Relaxed surfaces of Ta3Se4 (P63/m)

Miller indices refer to the conventional cell with roughly a = 10.1 Å, c = 3.5 Å. A slab's termination, or an adsorbate's site, needn't be the most stable one. Unless it was free, the lattice is the bulk crystal's, which may come from another functional.

A (11-20) slab with Se4Ta2 beyond the crystal's formula (Se20Ta14), relaxed in r2SCAN:
34
Lattice="3.4349 0 0 0 17.515 0 0 0 28.8616" pbc="T T F"
Se 2.576 8.315 7.626
Ta 0.859 9.685 8.958
Se 2.576 11.687 9.116
Se 0.859 5.743 9.438
Ta 2.576 7.709 10.186
Se 0.859 14.543 10.335
Ta 2.576 4.512 11.057
Ta 0.859 12.116 11.188
Se 0.859 2.626 11.47
Se 0.859 9.255 11.461
Ta 2.576 14.236 12.237
Se 2.576 17.05 12.472
Se 2.576 6.479 12.698
Se 2.576 11.805 13.111
Ta 0.859 4.598 13.268
Ta 0.859 0.933 13.816
Se 0.859 14.594 14.301
Se 2.576 2.921 14.56
Ta 2.576 16.582 15.046
Ta 2.576 12.917 15.594
Se 0.859 5.71 15.751
Se 0.859 11.036 16.163
Se 0.859 0.465 16.39
Ta 0.859 3.279 16.624
Se 2.576 8.26 17.401
Se 2.576 14.889 17.391
Ta 2.576 5.399 17.674
Ta 0.859 13.003 17.804
Se 2.576 2.972 18.527
Ta 0.859 9.806 18.676
Se 2.576 11.772 19.424
Se 0.859 5.828 19.746
Ta 2.576 7.83 19.903
Se 0.859 9.2 21.236
